Relaxed crystal structures

BaTa6O16 (Amm2), relaxed in r2SCAN:
{"group": "Amm2", "cell": {"a": 3.882, "b": 10.283, "c": 15.124}, "sites": [["Ba", "2a", 0, 0, -0.0001], ["Ta", "2b", 0.5, 0, 0.1943], ["Ta", "2b", 0.5, 0, 0.4074], ["Ta", "4e", 0.5, 0.1852, 0.5848], ["Ta", "4e", 0.5, 0.1858, 0.8334], ["O", "2a", 0, 0, 0.1856], ["O", "2a", 0, 0, 0.4032], ["O", "2b", 0.5, 0, 0.5427], ["O", "2b", 0.5, 0, 0.8777], ["O", "4d", 0, 0.1763, 0.8515], ["O", "4d", 0, 0.1908, 0.5812], ["O", "4e", 0.5, 0.1225, 0.2944], ["O", "4e", 0.5, 0.1269, 0.0951], ["O", "4e", 0.5, 0.1504, 0.7112], ["O", "4e", 0.5, 0.1983, 0.4473]]}

Ba5GeTa36O96 (C2), relaxed in r2SCAN:
{"group": "C2", "cell": {"a": 18.628, "b": 15.112, "c": 12.906, "beta": 93.71}, "sites": [["Ba", "2a", 0, 0, 0], ["Ba", "4c", 0.164, 0.4993, 0.3353], ["Ba", "4c", 0.1655, 0.9999, 0.8303], ["Ge", "2b", 0, 0.5646, 0.5], ["Ta", "4c", 0.0201, 0.1686, 0.7922], ["Ta", "4c", 0.0222, 0.6675, 0.288], ["Ta", "4c", 0.0263, 0.9163, 0.2885], ["Ta", "4c", 0.0272, 0.4166, 0.7873], ["Ta", "4c", 0.0813, 0.3098, 0.4189], ["Ta", "4c", 0.0834, 0.0938, 0.4166], ["Ta", "4c", 0.0842, 0.5928, 0.9183], ["Ta", "4c", 0.0844, 0.8068, 0.9174], ["Ta", "4c", 0.1396, 0.4151, 0.0452], ["Ta", "4c", 0.1406, 0.9154, 0.5445], ["Ta", "4c", 0.1441, 0.1664, 0.04], ["Ta", "4c", 0.1493, 0.6666, 0.5415], ["Ta", "4c", 0.1862, 0.1674, 0.6261], ["Ta", "4c", 0.1901, 0.6661, 0.126], ["Ta", "4c", 0.1929, 0.4155, 0.6224], ["Ta", "4c", 0.1934, 0.9149, 0.1219], ["Ta", "4c", 0.2481, 0.307, 0.2499], ["Ta", "4c", 0.2492, 0.0926, 0.2482], ["O", "2a", 0, 0.5983, 0], ["O", "2a", 0, 0.8136, 0], ["O", "2b", 0, 0.0968, 0.5], ["O", "2b", 0, 0.3045, 0.5], ["O", "4c", 0.0172, 0.0525, 0.2839], ["O", "4c", 0.0191, 0.5528, 0.7841], ["O", "4c", 0.0327, 0.2894, 0.8183], ["O", "4c", 0.0326, 0.7888, 0.3157], ["O", "4c", 0.0395, 0.4024, 0.3311], ["O", "4c", 0.0407, 0.9047, 0.8323], ["O", "4c", 0.0435, 0.2053, 0.3342], ["O", "4c", 0.0439, 0.7056, 0.8337], ["O", "4c", 0.0527, 0.6441, 0.6051], ["O", "4c", 0.0586, 0.1485, 0.1172], ["O", "4c", 0.0626, 0.42, 0.1295], ["O", "4c", 0.0629, 0.9192, 0.6292], ["O", "4c", 0.0822, 0.6212, 0.4179], ["O", "4c", 0.0826, 0.4579, 0.9188], ["O", "4c", 0.0831, 0.9575, 0.4169], ["O", "4c", 0.0835, 0.1226, 0.9163], ["O", "4c", 0.1042, 0.9184, 0.2045], ["O", "4c", 0.1074, 0.6492, 0.2176], ["O", "4c", 0.1079, 0.151, 0.7155], ["O", "4c", 0.1086, 0.4149, 0.712], ["O", "4c", 0.1244, 0.7056, 0.9991], ["O", "4c", 0.1254, 0.2053, 0.4971], ["O", "4c", 0.1258, 0.9058, 0.001], ["O", "4c", 0.1268, 0.4023, 0.5032], ["O", "4c", 0.1324, 0.2889, 0.018], ["O", "4c", 0.1336, 0.7883, 0.5189], ["O", "4c", 0.1494, 0.0527, 0.5498], ["O", "4c", 0.1494, 0.5532, 0.0508], ["O", "4c", 0.167, 0.0963, 0.333], ["O", "4c", 0.1666, 0.3137, 0.3326], ["O", "4c", 0.1672, 0.5961, 0.835], ["O", "4c", 0.1669, 0.8147, 0.8337], ["O", "4c", 0.1838, 0.0528, 0.1159], ["O", "4c", 0.1839, 0.5526, 0.6197], ["O", "4c", 0.2003, 0.7886, 0.1494], ["O", "4c", 0.2023, 0.2885, 0.6488], ["O", "4c", 0.2079, 0.406, 0.1652], ["O", "4c", 0.2078, 0.7054, 0.6701], ["O", "4c", 0.2081, 0.9048, 0.6646], ["O", "4c", 0.209, 0.2054, 0.1677], ["O", "4c", 0.2242, 0.6482, 0.4509], ["O", "4c", 0.2253, 0.1494, 0.9501], ["O", "4c", 0.2283, 0.9197, 0.4604], ["O", "4c", 0.2285, 0.4185, 0.9613], ["O", "4c", 0.2494, 0.6218, 0.2508], ["O", "4c", 0.2486, 0.9577, 0.2495]]}

Ba5CdTa36O96 (C2), relaxed in r2SCAN:
{"group": "C2", "cell": {"a": 18.592, "b": 15.057, "c": 12.883, "beta": 93.6}, "sites": [["Ba", "2a", 0, 0, 0], ["Ba", "4c", 0.1638, 0.5004, 0.3335], ["Ba", "4c", 0.1652, 0.0006, 0.8302], ["Cd", "2b", 0, 0.5037, 0.5], ["Ta", "4c", 0.0206, 0.1673, 0.7921], ["Ta", "4c", 0.0206, 0.6651, 0.2937], ["Ta", "4c", 0.0265, 0.4166, 0.7875], ["Ta", "4c", 0.0262, 0.9147, 0.2892], ["Ta", "4c", 0.0818, 0.3088, 0.4185], ["Ta", "4c", 0.0835, 0.593, 0.9176], ["Ta", "4c", 0.0835, 0.094, 0.4167], ["Ta", "4c", 0.0835, 0.8059, 0.9164], ["Ta", "4c", 0.1401, 0.4156, 0.0459], ["Ta", "4c", 0.141, 0.9138, 0.5433], ["Ta", "4c", 0.1447, 0.1668, 0.0399], ["Ta", "4c", 0.1448, 0.6642, 0.5412], ["Ta", "4c", 0.1885, 0.1663, 0.6253], ["Ta", "4c", 0.1884, 0.6665, 0.1276], ["Ta", "4c", 0.1918, 0.4159, 0.6228], ["Ta", "4c", 0.1932, 0.9155, 0.1221], ["Ta", "4c", 0.2494, 0.0932, 0.2494], ["Ta", "4c", 0.2496, 0.3069, 0.2505], ["O", "2a", 0, 0.5995, 0], ["O", "2a", 0, 0.8159, 0], ["O", "2b", 0, 0.0979, 0.5], ["O", "2b", 0, 0.3023, 0.5], ["O", "4c", 0.0169, 0.0531, 0.2855], ["O", "4c", 0.0191, 0.553, 0.7852], ["O", "4c", 0.0303, 0.2898, 0.8167], ["O", "4c", 0.0315, 0.412, 0.3445], ["O", "4c", 0.0347, 0.7878, 0.3173], ["O", "4c", 0.0414, 0.905, 0.831], ["O", "4c", 0.0417, 0.7058, 0.835], ["O", "4c", 0.0436, 0.2072, 0.3343], ["O", "4c", 0.0588, 0.1468, 0.1173], ["O", "4c", 0.0613, 0.6502, 0.6221], ["O", "4c", 0.0626, 0.9182, 0.6274], ["O", "4c", 0.0668, 0.4202, 0.14], ["O", "4c", 0.076, 0.6117, 0.424], ["O", "4c", 0.0789, 0.4572, 0.9217], ["O", "4c", 0.0834, 0.1229, 0.9159], ["O", "4c", 0.0848, 0.9571, 0.4156], ["O", "4c", 0.1027, 0.9195, 0.2022], ["O", "4c", 0.108, 0.1516, 0.7149], ["O", "4c", 0.1086, 0.6467, 0.2206], ["O", "4c", 0.1116, 0.4153, 0.7191], ["O", "4c", 0.1174, 0.4103, 0.5092], ["O", "4c", 0.124, 0.7062, 0.9996], ["O", "4c", 0.1264, 0.2076, 0.4964], ["O", "4c", 0.1275, 0.9052, 0.9996], ["O", "4c", 0.1306, 0.2894, 0.0184], ["O", "4c", 0.1335, 0.7875, 0.515], ["O", "4c", 0.1488, 0.0536, 0.5486], ["O", "4c", 0.1493, 0.5531, 0.0498], ["O", "4c", 0.1639, 0.3208, 0.3326], ["O", "4c", 0.1661, 0.0974, 0.3324], ["O", "4c", 0.1663, 0.8124, 0.8313], ["O", "4c", 0.167, 0.5968, 0.8343], ["O", "4c", 0.1844, 0.5531, 0.62], ["O", "4c", 0.1847, 0.0529, 0.116], ["O", "4c", 0.1994, 0.7889, 0.1516], ["O", "4c", 0.2024, 0.2889, 0.6459], ["O", "4c", 0.2073, 0.9051, 0.6652], ["O", "4c", 0.208, 0.2065, 0.1689], ["O", "4c", 0.2103, 0.4056, 0.1631], ["O", "4c", 0.211, 0.7062, 0.666], ["O", "4c", 0.2222, 0.6452, 0.4476], ["O", "4c", 0.2257, 0.1505, 0.9504], ["O", "4c", 0.2265, 0.4177, 0.9581], ["O", "4c", 0.2325, 0.9199, 0.4668], ["O", "4c", 0.2467, 0.9577, 0.2526], ["O", "4c", 0.2496, 0.1218, 0.75]]}

RaBa5Ta36O96 (C2), relaxed in r2SCAN:
{"group": "C2", "cell": {"a": 18.667, "b": 15.138, "c": 12.873, "beta": 93.62}, "sites": [["Ra", "2a", 0, 0, 0], ["Ba", "2b", 0, 0.4995, 0.5], ["Ba", "4c", 0.167, 0.4995, 0.334], ["Ba", "4c", 0.1668, 0.9995, 0.8336], ["Ta", "4c", 0.0169, 0.4152, 0.7976], ["Ta", "4c", 0.017, 0.9145, 0.2981], ["Ta", "4c", 0.0216, 0.1672, 0.7923], ["Ta", "4c", 0.0217, 0.6661, 0.2931], ["Ta", "4c", 0.0833, 0.0919, 0.4165], ["Ta", "4c", 0.0834, 0.3053, 0.4168], ["Ta", "4c", 0.0833, 0.5916, 0.9167], ["Ta", "4c", 0.0835, 0.8041, 0.9165], ["Ta", "4c", 0.1454, 0.1671, 0.0407], ["Ta", "4c", 0.1453, 0.6661, 0.5408], ["Ta", "4c", 0.1498, 0.4152, 0.0357], ["Ta", "4c", 0.1496, 0.9146, 0.5354], ["Ta", "4c", 0.1838, 0.4146, 0.6313], ["Ta", "4c", 0.1838, 0.9145, 0.1312], ["Ta", "4c", 0.1881, 0.1661, 0.6259], ["Ta", "4c", 0.1883, 0.6661, 0.1264], ["Ta", "4c", 0.2498, 0.0919, 0.2499], ["Ta", "4c", 0.2499, 0.8051, 0.7499], ["O", "2a", 0, 0.5957, 0], ["O", "2a", 0, 0.8121, 0], ["O", "2b", 0, 0.0953, 0.5], ["O", "2b", 0, 0.3136, 0.5], ["O", "4c", 0.0167, 0.0517, 0.284], ["O", "4c", 0.0167, 0.5517, 0.7845], ["O", "4c", 0.0333, 0.2889, 0.8159], ["O", "4c", 0.033, 0.7881, 0.317], ["O", "4c", 0.0412, 0.4042, 0.3321], ["O", "4c", 0.0425, 0.2048, 0.3354], ["O", "4c", 0.0422, 0.9022, 0.8303], ["O", "4c", 0.0427, 0.7041, 0.8346], ["O", "4c", 0.0589, 0.1507, 0.1181], ["O", "4c", 0.0588, 0.6482, 0.6176], ["O", "4c", 0.0643, 0.9183, 0.6246], ["O", "4c", 0.0649, 0.4178, 0.126], ["O", "4c", 0.0832, 0.4565, 0.9168], ["O", "4c", 0.0834, 0.6214, 0.4168], ["O", "4c", 0.0842, 0.1243, 0.9158], ["O", "4c", 0.0839, 0.9565, 0.4159], ["O", "4c", 0.1009, 0.9181, 0.2055], ["O", "4c", 0.1019, 0.4185, 0.7073], ["O", "4c", 0.1078, 0.1483, 0.7148], ["O", "4c", 0.1079, 0.6481, 0.2159], ["O", "4c", 0.1241, 0.2047, 0.4982], ["O", "4c", 0.1242, 0.7041, 0.9984], ["O", "4c", 0.1255, 0.4041, 0.5017], ["O", "4c", 0.1268, 0.9022, 0.0007], ["O", "4c", 0.1341, 0.7882, 0.5167], ["O", "4c", 0.1346, 0.2889, 0.0163], ["O", "4c", 0.1498, 0.0518, 0.5484], ["O", "4c", 0.1497, 0.5517, 0.0491], ["O", "4c", 0.1665, 0.096, 0.3332], ["O", "4c", 0.1667, 0.3138, 0.3336], ["O", "4c", 0.1669, 0.5954, 0.8336], ["O", "4c", 0.167, 0.8123, 0.8333], ["O", "4c", 0.1829, 0.0518, 0.1178], ["O", "4c", 0.1836, 0.5519, 0.6182], ["O", "4c", 0.1994, 0.2883, 0.6499], ["O", "4c", 0.1995, 0.7882, 0.1507], ["O", "4c", 0.2072, 0.9041, 0.6656], ["O", "4c", 0.2079, 0.4042, 0.1654], ["O", "4c", 0.2093, 0.2047, 0.1686], ["O", "4c", 0.2094, 0.7046, 0.6682], ["O", "4c", 0.2254, 0.6481, 0.451], ["O", "4c", 0.2259, 0.1483, 0.9515], ["O", "4c", 0.2315, 0.4189, 0.959], ["O", "4c", 0.2319, 0.9182, 0.4601], ["O", "4c", 0.2498, 0.1214, 0.75], ["O", "4c", 0.2495, 0.9564, 0.2503]]}

Ba5SnTa36O96 (C2), relaxed in r2SCAN:
{"group": "C2", "cell": {"a": 18.628, "b": 15.114, "c": 12.91, "beta": 93.67}, "sites": [["Ba", "2a", 0, 0, 0], ["Ba", "4c", 0.1648, 0.4995, 0.3345], ["Ba", "4c", 0.1655, 0.9998, 0.8304], ["Sn", "2b", 0, 0.5447, 0.5], ["Ta", "4c", 0.0204, 0.1682, 0.7922], ["Ta", "4c", 0.0215, 0.6676, 0.2886], ["Ta", "4c", 0.0262, 0.9163, 0.2885], ["Ta", "4c", 0.027, 0.4162, 0.7877], ["Ta", "4c", 0.0816, 0.3091, 0.4185], ["Ta", "4c", 0.0834, 0.0936, 0.4166], ["Ta", "4c", 0.084, 0.5924, 0.9181], ["Ta", "4c", 0.0843, 0.8066, 0.9174], ["Ta", "4c", 0.1398, 0.4148, 0.045], ["Ta", "4c", 0.1405, 0.9156, 0.5446], ["Ta", "4c", 0.1444, 0.1662, 0.0399], ["Ta", "4c", 0.1486, 0.6669, 0.542], ["Ta", "4c", 0.1867, 0.1673, 0.626], ["Ta", "4c", 0.1896, 0.6661, 0.1261], ["Ta", "4c", 0.1931, 0.4155, 0.6224], ["Ta", "4c", 0.1933, 0.9148, 0.1218], ["Ta", "4c", 0.2482, 0.3067, 0.2498], ["Ta", "4c", 0.2492, 0.0923, 0.2484], ["O", "2a", 0, 0.5977, 0], ["O", "2a", 0, 0.8135, 0], ["O", "2b", 0, 0.0966, 0.5], ["O", "2b", 0, 0.3063, 0.5], ["O", "4c", 0.0174, 0.0524, 0.2838], ["O", "4c", 0.0185, 0.5523, 0.785], ["O", "4c", 0.0324, 0.7888, 0.3163], ["O", "4c", 0.0331, 0.2891, 0.8178], ["O", "4c", 0.0398, 0.4028, 0.331], ["O", "4c", 0.0406, 0.9045, 0.8324], ["O", "4c", 0.0433, 0.2053, 0.3344], ["O", "4c", 0.0436, 0.7054, 0.8343], ["O", "4c", 0.0557, 0.6433, 0.6111], ["O", "4c", 0.0587, 0.1486, 0.1172], ["O", "4c", 0.0625, 0.4189, 0.129], ["O", "4c", 0.063, 0.9195, 0.6297], ["O", "4c", 0.0835, 0.1224, 0.9163], ["O", "4c", 0.0829, 0.4574, 0.9185], ["O", "4c", 0.0825, 0.6211, 0.4176], ["O", "4c", 0.0829, 0.9573, 0.4171], ["O", "4c", 0.1042, 0.9181, 0.2047], ["O", "4c", 0.1072, 0.6492, 0.2172], ["O", "4c", 0.1079, 0.1502, 0.7154], ["O", "4c", 0.1076, 0.4158, 0.7104], ["O", "4c", 0.1244, 0.7054, 0.9989], ["O", "4c", 0.1252, 0.2053, 0.4972], ["O", "4c", 0.1258, 0.9055, 0.0011], ["O", "4c", 0.127, 0.4026, 0.5026], ["O", "4c", 0.1329, 0.2886, 0.0177], ["O", "4c", 0.1328, 0.7883, 0.5192], ["O", "4c", 0.1492, 0.5528, 0.0506], ["O", "4c", 0.1496, 0.0525, 0.5494], ["O", "4c", 0.1664, 0.3136, 0.3323], ["O", "4c", 0.1668, 0.0961, 0.3328], ["O", "4c", 0.167, 0.5959, 0.8345], ["O", "4c", 0.1668, 0.8145, 0.8335], ["O", "4c", 0.1838, 0.0525, 0.1162], ["O", "4c", 0.1847, 0.5522, 0.619], ["O", "4c", 0.2003, 0.7884, 0.1492], ["O", "4c", 0.2017, 0.2884, 0.6493], ["O", "4c", 0.208, 0.4058, 0.1652], ["O", "4c", 0.2084, 0.7052, 0.6698], ["O", "4c", 0.2082, 0.9045, 0.6646], ["O", "4c", 0.2091, 0.2052, 0.1677], ["O", "4c", 0.2244, 0.6486, 0.4512], ["O", "4c", 0.2255, 0.1488, 0.9502], ["O", "4c", 0.228, 0.9186, 0.4602], ["O", "4c", 0.2287, 0.4184, 0.9615], ["O", "4c", 0.2494, 0.6219, 0.2508], ["O", "4c", 0.2488, 0.9573, 0.2493]]}

Ba5PbTa36O96 (C2), relaxed in r2SCAN:
{"group": "C2", "cell": {"a": 18.661, "b": 15.091, "c": 12.875, "beta": 93.55}, "sites": [["Ba", "2a", 0, 0, 0], ["Ba", "4c", 0.1659, 0.0001, 0.8315], ["Ba", "4c", 0.1658, 0.4999, 0.3336], ["Pb", "2b", 0, 0.5164, 0.5], ["Ta", "4c", 0.0172, 0.4157, 0.7976], ["Ta", "4c", 0.0171, 0.9151, 0.2981], ["Ta", "4c", 0.0209, 0.167, 0.7922], ["Ta", "4c", 0.0212, 0.6659, 0.2915], ["Ta", "4c", 0.0822, 0.3084, 0.4177], ["Ta", "4c", 0.0834, 0.0935, 0.4166], ["Ta", "4c", 0.0836, 0.5927, 0.9175], ["Ta", "4c", 0.0837, 0.8061, 0.9168], ["Ta", "4c", 0.1447, 0.1664, 0.0401], ["Ta", "4c", 0.1461, 0.6659, 0.5413], ["Ta", "4c", 0.1495, 0.4151, 0.0357], ["Ta", "4c", 0.1496, 0.915, 0.5351], ["Ta", "4c", 0.1835, 0.4156, 0.6319], ["Ta", "4c", 0.1837, 0.9151, 0.1311], ["Ta", "4c", 0.1877, 0.1669, 0.6255], ["Ta", "4c", 0.1888, 0.6663, 0.1265], ["Ta", "4c", 0.2493, 0.3063, 0.2501], ["Ta", "4c", 0.2495, 0.0926, 0.2492], ["O", "2a", 0, 0.5979, 0], ["O", "2a", 0, 0.8143, 0], ["O", "2b", 0, 0.0969, 0.5], ["O", "2b", 0, 0.3099, 0.5], ["O", "4c", 0.0168, 0.0527, 0.285], ["O", "4c", 0.0175, 0.5526, 0.7862], ["O", "4c", 0.032, 0.2889, 0.8177], ["O", "4c", 0.0318, 0.7881, 0.3178], ["O", "4c", 0.0386, 0.4064, 0.3339], ["O", "4c", 0.041, 0.9047, 0.8317], ["O", "4c", 0.043, 0.2061, 0.3347], ["O", "4c", 0.043, 0.7055, 0.8343], ["O", "4c", 0.0579, 0.644, 0.6158], ["O", "4c", 0.0586, 0.1482, 0.1174], ["O", "4c", 0.0651, 0.9194, 0.6262], ["O", "4c", 0.0662, 0.4189, 0.1288], ["O", "4c", 0.0821, 0.4572, 0.9189], ["O", "4c", 0.0822, 0.6192, 0.4177], ["O", "4c", 0.0834, 0.1223, 0.9163], ["O", "4c", 0.0835, 0.9571, 0.4165], ["O", "4c", 0.1014, 0.9182, 0.2068], ["O", "4c", 0.1044, 0.417, 0.7131], ["O", "4c", 0.108, 0.1496, 0.7152], ["O", "4c", 0.1077, 0.6485, 0.2171], ["O", "4c", 0.1239, 0.4062, 0.5037], ["O", "4c", 0.1242, 0.7057, 0.9989], ["O", "4c", 0.1248, 0.2061, 0.4976], ["O", "4c", 0.1259, 0.9053, 0.0009], ["O", "4c", 0.1334, 0.2888, 0.0167], ["O", "4c", 0.1331, 0.788, 0.5174], ["O", "4c", 0.15, 0.0527, 0.5481], ["O", "4c", 0.1499, 0.5527, 0.0493], ["O", "4c", 0.1661, 0.316, 0.3331], ["O", "4c", 0.1665, 0.0967, 0.3328], ["O", "4c", 0.167, 0.5962, 0.8341], ["O", "4c", 0.1667, 0.8141, 0.833], ["O", "4c", 0.1833, 0.0526, 0.1174], ["O", "4c", 0.1843, 0.5524, 0.6194], ["O", "4c", 0.1994, 0.7887, 0.1505], ["O", "4c", 0.2003, 0.2888, 0.6493], ["O", "4c", 0.2076, 0.9047, 0.6649], ["O", "4c", 0.2089, 0.2057, 0.1682], ["O", "4c", 0.2086, 0.4053, 0.1647], ["O", "4c", 0.2091, 0.7055, 0.6685], ["O", "4c", 0.2244, 0.6481, 0.4508], ["O", "4c", 0.2254, 0.1489, 0.9506], ["O", "4c", 0.231, 0.4185, 0.9583], ["O", "4c", 0.2318, 0.918, 0.4597], ["O", "4c", 0.2488, 0.9572, 0.2502], ["O", "4c", 0.2499, 0.6222, 0.2504]]}

Ba5SrTa36O96 (C2), relaxed in r2SCAN:
{"group": "C2", "cell": {"a": 18.655, "b": 15.077, "c": 12.87, "beta": 93.58}, "sites": [["Ba", "2a", 0, 0, 0], ["Ba", "4c", 0.1661, 0.0002, 0.8323], ["Ba", "4c", 0.1661, 0.5001, 0.3327], ["Sr", "2b", 0, 0.4995, 0.5], ["Ta", "4c", 0.0171, 0.4155, 0.7972], ["Ta", "4c", 0.0173, 0.9145, 0.2982], ["Ta", "4c", 0.0212, 0.1666, 0.7923], ["Ta", "4c", 0.0213, 0.6649, 0.2938], ["Ta", "4c", 0.0834, 0.0933, 0.4167], ["Ta", "4c", 0.0829, 0.3077, 0.4172], ["Ta", "4c", 0.0834, 0.5928, 0.917], ["Ta", "4c", 0.0832, 0.8057, 0.9163], ["Ta", "4c", 0.1449, 0.1666, 0.0402], ["Ta", "4c", 0.1447, 0.6648, 0.5403], ["Ta", "4c", 0.1494, 0.9143, 0.5353], ["Ta", "4c", 0.1495, 0.4153, 0.0357], ["Ta", "4c", 0.1837, 0.4155, 0.6313], ["Ta", "4c", 0.1837, 0.9153, 0.131], ["Ta", "4c", 0.1881, 0.1664, 0.6257], ["Ta", "4c", 0.1883, 0.6665, 0.1266], ["Ta", "4c", 0.2497, 0.0928, 0.2498], ["Ta", "4c", 0.2499, 0.806, 0.7498], ["O", "2a", 0, 0.5979, 0], ["O", "2a", 0, 0.8145, 0], ["O", "2b", 0, 0.097, 0.5], ["O", "2b", 0, 0.3146, 0.5], ["O", "4c", 0.017, 0.0528, 0.2853], ["O", "4c", 0.0173, 0.5528, 0.786], ["O", "4c", 0.032, 0.289, 0.8169], ["O", "4c", 0.0321, 0.7877, 0.3185], ["O", "4c", 0.038, 0.4085, 0.3357], ["O", "4c", 0.0411, 0.9049, 0.8314], ["O", "4c", 0.0425, 0.2067, 0.3353], ["O", "4c", 0.0426, 0.7056, 0.8342], ["O", "4c", 0.0587, 0.1482, 0.1176], ["O", "4c", 0.0588, 0.6446, 0.6174], ["O", "4c", 0.0649, 0.9193, 0.6259], ["O", "4c", 0.0666, 0.4189, 0.1299], ["O", "4c", 0.0813, 0.6173, 0.4186], ["O", "4c", 0.0817, 0.4571, 0.9186], ["O", "4c", 0.0833, 0.1223, 0.9163], ["O", "4c", 0.0837, 0.9569, 0.4164], ["O", "4c", 0.1012, 0.9182, 0.2067], ["O", "4c", 0.1042, 0.418, 0.7122], ["O", "4c", 0.108, 0.1491, 0.7153], ["O", "4c", 0.1081, 0.6482, 0.2174], ["O", "4c", 0.1224, 0.4085, 0.5038], ["O", "4c", 0.1243, 0.2067, 0.4981], ["O", "4c", 0.1241, 0.7058, 0.9988], ["O", "4c", 0.126, 0.905, 0.0009], ["O", "4c", 0.1331, 0.2889, 0.0164], ["O", "4c", 0.1329, 0.7877, 0.5167], ["O", "4c", 0.1498, 0.0529, 0.5478], ["O", "4c", 0.1498, 0.5527, 0.0489], ["O", "4c", 0.1663, 0.0974, 0.3329], ["O", "4c", 0.1659, 0.3171, 0.3335], ["O", "4c", 0.167, 0.5964, 0.8338], ["O", "4c", 0.1666, 0.8138, 0.8327], ["O", "4c", 0.1834, 0.0526, 0.1177], ["O", "4c", 0.1845, 0.5527, 0.619], ["O", "4c", 0.1994, 0.7888, 0.1508], ["O", "4c", 0.1999, 0.2888, 0.6488], ["O", "4c", 0.2074, 0.905, 0.6651], ["O", "4c", 0.2087, 0.206, 0.1685], ["O", "4c", 0.2088, 0.4049, 0.1643], ["O", "4c", 0.2093, 0.7057, 0.6677], ["O", "4c", 0.2243, 0.6477, 0.45], ["O", "4c", 0.2255, 0.149, 0.9509], ["O", "4c", 0.2308, 0.4185, 0.9579], ["O", "4c", 0.2323, 0.9179, 0.4609], ["O", "4c", 0.2488, 0.9573, 0.2509], ["O", "4c", 0.2498, 0.1222, 0.75]]}

Ba5CaTa36O96 (C2), relaxed in r2SCAN:
{"group": "C2", "cell": {"a": 18.644, "b": 15.054, "c": 12.864, "beta": 93.55}, "sites": [["Ba", "2a", 0, 0, 0], ["Ba", "4c", 0.1654, 0.5003, 0.3329], ["Ba", "4c", 0.1658, 0.0004, 0.8317], ["Ca", "2b", 0, 0.4995, 0.5], ["Ta", "4c", 0.0172, 0.416, 0.7964], ["Ta", "4c", 0.0175, 0.914, 0.2984], ["Ta", "4c", 0.021, 0.1667, 0.792], ["Ta", "4c", 0.0211, 0.664, 0.2944], ["Ta", "4c", 0.0825, 0.3089, 0.4177], ["Ta", "4c", 0.0834, 0.0938, 0.4166], ["Ta", "4c", 0.0834, 0.593, 0.9173], ["Ta", "4c", 0.0832, 0.8057, 0.9161], ["Ta", "4c", 0.1444, 0.6639, 0.5404], ["Ta", "4c", 0.1447, 0.1667, 0.04], ["Ta", "4c", 0.1492, 0.4155, 0.036], ["Ta", "4c", 0.1495, 0.9138, 0.5351], ["Ta", "4c", 0.1835, 0.4157, 0.6315], ["Ta", "4c", 0.1837, 0.9154, 0.1308], ["Ta", "4c", 0.1883, 0.1663, 0.6253], ["Ta", "4c", 0.1884, 0.6664, 0.127], ["Ta", "4c", 0.2495, 0.093, 0.2496], ["Ta", "4c", 0.2498, 0.8063, 0.7497], ["O", "2a", 0, 0.5992, 0], ["O", "2a", 0, 0.8151, 0], ["O", "2b", 0, 0.0975, 0.5], ["O", "2b", 0, 0.3115, 0.5], ["O", "4c", 0.0168, 0.0531, 0.2859], ["O", "4c", 0.0178, 0.553, 0.7864], ["O", "4c", 0.0311, 0.2892, 0.8172], ["O", "4c", 0.0322, 0.7872, 0.3193], ["O", "4c", 0.0349, 0.411, 0.3396], ["O", "4c", 0.0412, 0.905, 0.8309], ["O", "4c", 0.0425, 0.7058, 0.8339], ["O", "4c", 0.0428, 0.2076, 0.3351], ["O", "4c", 0.0586, 0.1476, 0.1175], ["O", "4c", 0.0593, 0.6436, 0.6182], ["O", "4c", 0.0647, 0.9192, 0.6252], ["O", "4c", 0.0679, 0.4193, 0.1337], ["O", "4c", 0.0791, 0.6137, 0.4207], ["O", "4c", 0.0801, 0.4572, 0.9204], ["O", "4c", 0.0833, 0.1225, 0.9161], ["O", "4c", 0.0844, 0.957, 0.4159], ["O", "4c", 0.1008, 0.9184, 0.206], ["O", "4c", 0.1067, 0.4169, 0.7173], ["O", "4c", 0.1081, 0.1499, 0.715], ["O", "4c", 0.1083, 0.6476, 0.2189], ["O", "4c", 0.1189, 0.4111, 0.5066], ["O", "4c", 0.124, 0.7061, 0.9992], ["O", "4c", 0.1248, 0.2075, 0.4976], ["O", "4c", 0.1265, 0.9052, 0.0003], ["O", "4c", 0.1322, 0.2891, 0.0166], ["O", "4c", 0.1328, 0.7872, 0.5161], ["O", "4c", 0.1498, 0.0532, 0.5475], ["O", "4c", 0.1498, 0.5529, 0.0491], ["O", "4c", 0.1653, 0.3194, 0.334], ["O", "4c", 0.1661, 0.0979, 0.3326], ["O", "4c", 0.1671, 0.5965, 0.8341], ["O", "4c", 0.1665, 0.8133, 0.8323], ["O", "4c", 0.1835, 0.0527, 0.1173], ["O", "4c", 0.1848, 0.5529, 0.6196], ["O", "4c", 0.1992, 0.7888, 0.1515], ["O", "4c", 0.2005, 0.289, 0.6474], ["O", "4c", 0.207, 0.9052, 0.6654], ["O", "4c", 0.2082, 0.2065, 0.1687], ["O", "4c", 0.2095, 0.4051, 0.1638], ["O", "4c", 0.2097, 0.7059, 0.667], ["O", "4c", 0.2233, 0.6466, 0.449], ["O", "4c", 0.2256, 0.1497, 0.9509], ["O", "4c", 0.23, 0.4182, 0.9568], ["O", "4c", 0.2336, 0.9179, 0.4629], ["O", "4c", 0.2477, 0.9575, 0.2518], ["O", "4c", 0.2496, 0.1222, 0.75]]}
